Relaxed structures from a DFT study of RuSi (Pm-3m); in tension along [110]

They can include metastable forms, forms that only their symmetry keeps from distorting, and reference structures, such as a clean host or a free molecule. Many lattices were held, and may come from another functional.

The crystal (RuSi), relaxed in r2SCAN with its tensile strain held at 1% and its other strains free:
{"group": "Cmmm", "cell": {"a": 4.096, "b": 4.161, "c": 2.91}, "sites": [["Ru", "2a", 0, 0, 0], ["Si", "2c", 0, 0.5, 0.5]]}

The crystal (RuSi), relaxed in r2SCAN with its tensile strain held at 2.5% and its other strains free:
{"group": "Cmmm", "cell": {"a": 4.065, "b": 4.223, "c": 2.907}, "sites": [["Ru", "2a", 0, 0, 0], ["Si", "2c", 0, 0.5, 0.5]]}

The crystal (RuSi), relaxed in r2SCAN with its tensile strain held at 5% and its other strains free:
{"group": "Cmmm", "cell": {"a": 4.022, "b": 4.326, "c": 2.901}, "sites": [["Ru", "2a", 0, 0, 0], ["Si", "2c", 0, 0.5, 0.5]]}

The crystal (RuSi), relaxed in r2SCAN with its tensile strain held at 7.5% and its other strains free:
{"group": "Cmmm", "cell": {"a": 3.986, "b": 4.429, "c": 2.898}, "sites": [["Ru", "2a", 0, 0, 0], ["Si", "2c", 0, 0.5, 0.5]]}

The crystal (RuSi), relaxed in r2SCAN with its tensile strain held at 10% and its other strains free:
{"group": "Cmmm", "cell": {"a": 3.955, "b": 4.532, "c": 2.896}, "sites": [["Ru", "2a", 0, 0, 0], ["Si", "2c", 0, 0.5, 0.5]]}

The crystal (RuSi), relaxed in r2SCAN with its tensile strain held at 12.5% and its other strains free:
{"group": "Cmmm", "cell": {"a": 3.928, "b": 4.635, "c": 2.893}, "sites": [["Ru", "2a", 0, 0, 0], ["Si", "2c", 0, 0.5, 0.5]]}

The crystal (RuSi), relaxed in r2SCAN with its tensile strain held at 15% and its other strains free:
{"group": "Cmmm", "cell": {"a": 3.906, "b": 4.738, "c": 2.889}, "sites": [["Ru", "2a", 0, 0, 0], ["Si", "2c", 0, 0.5, 0.5]]}

The crystal (RuSi), relaxed in r2SCAN with its tensile strain held at 17.5% and its other strains free:
{"group": "Cmmm", "cell": {"a": 3.886, "b": 4.841, "c": 2.887}, "sites": [["Ru", "2a", 0, 0, 0], ["Si", "2c", 0, 0.5, 0.5]]}

The crystal (RuSi), relaxed in r2SCAN with its tensile strain held at 20% and its other strains free:
{"group": "Cmmm", "cell": {"a": 3.868, "b": 4.944, "c": 2.886}, "sites": [["Ru", "2a", 0, 0, 0], ["Si", "2c", 0, 0.5, 0.5]]}

The crystal (RuSi), relaxed in r2SCAN with its tensile strain held at 25% and its other strains free:
{"group": "Cmmm", "cell": {"a": 3.837, "b": 5.15, "c": 2.884}, "sites": [["Ru", "2a", 0, 0, 0], ["Si", "2c", 0, 0.5, 0.5]]}

The crystal (RuSi), relaxed in r2SCAN with its tensile strain held at 27.5% and its other strains free:
{"group": "Cmmm", "cell": {"a": 3.824, "b": 5.253, "c": 2.883}, "sites": [["Ru", "2a", 0, 0, 0], ["Si", "2c", 0, 0.5, 0.5]]}

The crystal (RuSi), relaxed in r2SCAN with its tensile strain held at 30% and its other strains free:
{"group": "Cmmm", "cell": {"a": 3.812, "b": 5.356, "c": 2.883}, "sites": [["Ru", "2a", 0, 0, 0], ["Si", "2c", 0, 0.5, 0.5]]}

The crystal (RuSi), relaxed in r2SCAN with its tensile strain held at 22.5% and its other strains free:
{"group": "Cmmm", "cell": {"a": 3.851, "b": 5.047, "c": 2.885}, "sites": [["Ru", "2a", 0, 0, 0], ["Si", "2c", 0, 0.5, 0.5]]}

The crystal (RuSi), relaxed in PBEsol with its tensile strain held at 1% and its other strains free:
{"group": "Cmmm", "cell": {"a": 4.093, "b": 4.158, "c": 2.908}, "sites": [["Ru", "2a", 0, 0, 0], ["Si", "2c", 0, 0.5, 0.5]]}

The crystal (RuSi), relaxed in PBEsol with its tensile strain held at 2.5% and its other strains free:
{"group": "Cmmm", "cell": {"a": 4.063, "b": 4.22, "c": 2.904}, "sites": [["Ru", "2a", 0, 0, 0], ["Si", "2c", 0, 0.5, 0.5]]}

The crystal (RuSi), relaxed in PBEsol with its tensile strain held at 5% and its other strains free:
{"group": "Cmmm", "cell": {"a": 4.02, "b": 4.323, "c": 2.898}, "sites": [["Ru", "2a", 0, 0, 0], ["Si", "2c", 0, 0.5, 0.5]]}

The crystal (RuSi), relaxed in PBEsol with its tensile strain held at 7.5% and its other strains free:
{"group": "Cmmm", "cell": {"a": 3.984, "b": 4.425, "c": 2.895}, "sites": [["Ru", "2a", 0, 0, 0], ["Si", "2c", 0, 0.5, 0.5]]}

The crystal (RuSi), relaxed in PBEsol with its tensile strain held at 10% and its other strains free:
{"group": "Cmmm", "cell": {"a": 3.953, "b": 4.528, "c": 2.893}, "sites": [["Ru", "2a", 0, 0, 0], ["Si", "2c", 0, 0.5, 0.5]]}

The crystal (RuSi), relaxed in PBEsol with its tensile strain held at 12.5% and its other strains free:
{"group": "Cmmm", "cell": {"a": 3.927, "b": 4.631, "c": 2.89}, "sites": [["Ru", "2a", 0, 0, 0], ["Si", "2c", 0, 0.5, 0.5]]}

The crystal (RuSi), relaxed in PBEsol with its tensile strain held at 15% and its other strains free:
{"group": "Cmmm", "cell": {"a": 3.905, "b": 4.734, "c": 2.886}, "sites": [["Ru", "2a", 0, 0, 0], ["Si", "2c", 0, 0.5, 0.5]]}

The crystal (RuSi), relaxed in PBEsol with its tensile strain held at 17.5% and its other strains free:
{"group": "Cmmm", "cell": {"a": 3.884, "b": 4.837, "c": 2.883}, "sites": [["Ru", "2a", 0, 0, 0], ["Si", "2c", 0, 0.5, 0.5]]}

The crystal (RuSi), relaxed in PBEsol with its tensile strain held at 20% and its other strains free:
{"group": "Cmmm", "cell": {"a": 3.866, "b": 4.94, "c": 2.882}, "sites": [["Ru", "2a", 0, 0, 0], ["Si", "2c", 0, 0.5, 0.5]]}

The crystal (RuSi), relaxed in PBEsol with its tensile strain held at 22.5% and its other strains free:
{"group": "Cmmm", "cell": {"a": 3.851, "b": 5.043, "c": 2.879}, "sites": [["Ru", "2a", 0, 0, 0], ["Si", "2c", 0, 0.5, 0.5]]}

The crystal (RuSi), relaxed in PBEsol with its tensile strain held at 27.5% and its other strains free:
{"group": "Cmmm", "cell": {"a": 3.823, "b": 5.249, "c": 2.875}, "sites": [["Ru", "2a", 0, 0, 0], ["Si", "2c", 0, 0.5, 0.5]]}

The crystal (RuSi), relaxed in PBEsol with its tensile strain held at 30% and its other strains free:
{"group": "Cmmm", "cell": {"a": 3.811, "b": 5.352, "c": 2.875}, "sites": [["Ru", "2a", 0, 0, 0], ["Si", "2c", 0, 0.5, 0.5]]}

The crystal (RuSi), relaxed in PBEsol with its tensile strain held at 32.5% and its other strains free:
{"group": "Cmmm", "cell": {"a": 3.8, "b": 5.455, "c": 2.873}, "sites": [["Ru", "2a", 0, 0, 0], ["Si", "2c", 0, 0.5, 0.5]]}

The crystal (RuSi), relaxed in PBEsol with its tensile strain held at 25% and its other strains free:
{"group": "Cmmm", "cell": {"a": 3.836, "b": 5.146, "c": 2.877}, "sites": [["Ru", "2a", 0, 0, 0], ["Si", "2c", 0, 0.5, 0.5]]}

The crystal (RuSi), relaxed in RPBE with its tensile strain held at 1% and its other strains free:
{"group": "Cmmm", "cell": {"a": 4.144, "b": 4.211, "c": 2.946}, "sites": [["Ru", "2a", 0, 0, 0], ["Si", "2c", 0, 0.5, 0.5]]}

The crystal (RuSi), relaxed in RPBE with its tensile strain held at 2.5% and its other strains free:
{"group": "Cmmm", "cell": {"a": 4.112, "b": 4.274, "c": 2.942}, "sites": [["Ru", "2a", 0, 0, 0], ["Si", "2c", 0, 0.5, 0.5]]}

The crystal (RuSi), relaxed in RPBE with its tensile strain held at 5% and its other strains free:
{"group": "Cmmm", "cell": {"a": 4.066, "b": 4.378, "c": 2.937}, "sites": [["Ru", "2a", 0, 0, 0], ["Si", "2c", 0, 0.5, 0.5]]}

The crystal (RuSi), relaxed in RPBE with its tensile strain held at 7.5% and its other strains free:
{"group": "Cmmm", "cell": {"a": 4.029, "b": 4.482, "c": 2.934}, "sites": [["Ru", "2a", 0, 0, 0], ["Si", "2c", 0, 0.5, 0.5]]}

The crystal (RuSi), relaxed in RPBE with its tensile strain held at 10% and its other strains free:
{"group": "Cmmm", "cell": {"a": 3.997, "b": 4.587, "c": 2.932}, "sites": [["Ru", "2a", 0, 0, 0], ["Si", "2c", 0, 0.5, 0.5]]}

The crystal (RuSi), relaxed in RPBE with its tensile strain held at 12.5% and its other strains free:
{"group": "Cmmm", "cell": {"a": 3.97, "b": 4.691, "c": 2.93}, "sites": [["Ru", "2a", 0, 0, 0], ["Si", "2c", 0, 0.5, 0.5]]}

The crystal (RuSi), relaxed in RPBE with its tensile strain held at 15% and its other strains free:
{"group": "Cmmm", "cell": {"a": 3.947, "b": 4.795, "c": 2.926}, "sites": [["Ru", "2a", 0, 0, 0], ["Si", "2c", 0, 0.5, 0.5]]}

The crystal (RuSi), relaxed in RPBE with its tensile strain held at 17.5% and its other strains free:
{"group": "Cmmm", "cell": {"a": 3.926, "b": 4.899, "c": 2.924}, "sites": [["Ru", "2a", 0, 0, 0], ["Si", "2c", 0, 0.5, 0.5]]}

The crystal (RuSi), relaxed in RPBE with its tensile strain held at 20% and its other strains free:
{"group": "Cmmm", "cell": {"a": 3.908, "b": 5.004, "c": 2.922}, "sites": [["Ru", "2a", 0, 0, 0], ["Si", "2c", 0, 0.5, 0.5]]}

The crystal (RuSi), relaxed in RPBE with its tensile strain held at 22.5% and its other strains free:
{"group": "Cmmm", "cell": {"a": 3.893, "b": 5.108, "c": 2.92}, "sites": [["Ru", "2a", 0, 0, 0], ["Si", "2c", 0, 0.5, 0.5]]}

The crystal (RuSi), relaxed in RPBE with its tensile strain held at 27.5% and its other strains free:
{"group": "Cmmm", "cell": {"a": 3.866, "b": 5.316, "c": 2.916}, "sites": [["Ru", "2a", 0, 0, 0], ["Si", "2c", 0, 0.5, 0.5]]}

The crystal (RuSi), relaxed in RPBE with its tensile strain held at 30% and its other strains free:
{"group": "Cmmm", "cell": {"a": 3.854, "b": 5.421, "c": 2.915}, "sites": [["Ru", "2a", 0, 0, 0], ["Si", "2c", 0, 0.5, 0.5]]}

The crystal (RuSi), relaxed in RPBE with its tensile strain held at 25% and its other strains free:
{"group": "Cmmm", "cell": {"a": 3.878, "b": 5.212, "c": 2.918}, "sites": [["Ru", "2a", 0, 0, 0], ["Si", "2c", 0, 0.5, 0.5]]}
